Relaxed structures: Fm-3m La(100) on Fm-3m HoTe(100)

5 cells of La(100) on 4 of HoTe(100), with [031] along [011]; the film is strained by +3.6% and +3.6% in the plane and −7.8% along its normal. The learned potential PET-MAD placed the film on the substrate, for up to three pairs of terminations. DFT then relaxed up to 6 Å on each side of the interface, with the rest of the substrate held and the rest of the film rigid, and the same atoms of each slab alone.

The interface (Ho16La25Te16), relaxed in r2SCAN+rVV10:
57
Lattice="8.6106 0 0 0 8.6106 0 0 0 35.84" pbc="T T F"
Te 0.009 4.272 6.791
Te 4.314 4.272 6.791
Te 0.009 8.578 6.791
Te 4.314 8.578 6.791
Ho 2.161 2.12 7.48
Ho 6.466 2.12 7.48
Ho 2.161 6.425 7.48
Ho 6.466 6.425 7.48
Ho 0.009 4.268 9.897
Ho 4.314 4.268 9.897
Ho 0.009 8.573 9.897
Ho 4.314 8.573 9.897
Te 2.162 2.118 10.44
Te 6.467 2.118 10.44
Te 2.162 6.424 10.44
Te 6.467 6.424 10.44
Te 0.015 4.271 12.979
Te 0.009 8.574 13.045
Te 4.312 4.27 13.051
Te 4.314 8.574 13.107
Ho 2.158 2.124 13.717
Ho 6.476 2.12 13.678
Ho 2.157 6.42 13.727
Ho 6.473 6.416 13.691
Ho 0.003 4.272 15.904
Ho 4.309 4.279 16.046
Ho 0.048 8.572 16.038
Ho 4.301 8.572 16.137
Te 6.522 2.112 16.761
Te 2.155 2.186 16.825
Te 2.116 6.395 16.841
Te 6.488 6.39 16.783
La 0.443 4.306 19.228
La 1.698 0.117 19.376
La 4.572 2.684 19.362
La 4.241 5.903 19.384
La 7.136 8.42 19.365
La 4.477 8.586 21.905
La 7.762 1.842 21.958
La 2.698 3.319 22.016
La 6.311 5.297 21.979
La 1.184 6.748 21.985
La 1.903 0.831 24.452
La 5.348 2.553 24.452
La 0.181 4.275 24.452
La 3.626 5.997 24.452
La 7.07 7.719 24.452
La 7.932 1.684 26.974
La 2.766 3.406 26.974
La 6.21 5.128 26.974
La 1.043 6.85 26.974
La 4.488 8.572 26.974
La 1.905 0.819 29.232
La 5.349 2.541 29.232
La 0.183 4.263 29.232
La 3.627 5.985 29.232
La 7.071 7.707 29.232

The strained slab of Fm-3m La(100) alone (La25), relaxed in r2SCAN+rVV10:
25
Lattice="8.6106 0 0 0 8.6106 0 0 0 23.04" pbc="T T F"
La 1.874 0.856 6.71
La 5.324 2.566 6.729
La 0.169 4.295 6.711
La 3.609 6.015 6.715
La 7.052 7.74 6.704
La 4.452 0.011 9.091
La 7.932 1.694 9.09
La 2.738 3.448 9.083
La 6.198 5.131 9.084
La 1.035 6.871 9.108
La 1.885 0.851 11.608
La 5.329 2.573 11.608
La 0.163 4.295 11.608
La 3.607 6.018 11.608
La 7.051 7.74 11.608
La 7.913 1.704 14.13
La 2.747 3.426 14.13
La 6.191 5.149 14.13
La 1.025 6.871 14.13
La 4.469 8.593 14.13
La 1.886 0.839 16.388
La 5.33 2.561 16.388
La 0.164 4.283 16.388
La 3.608 6.005 16.388
La 7.052 7.728 16.388
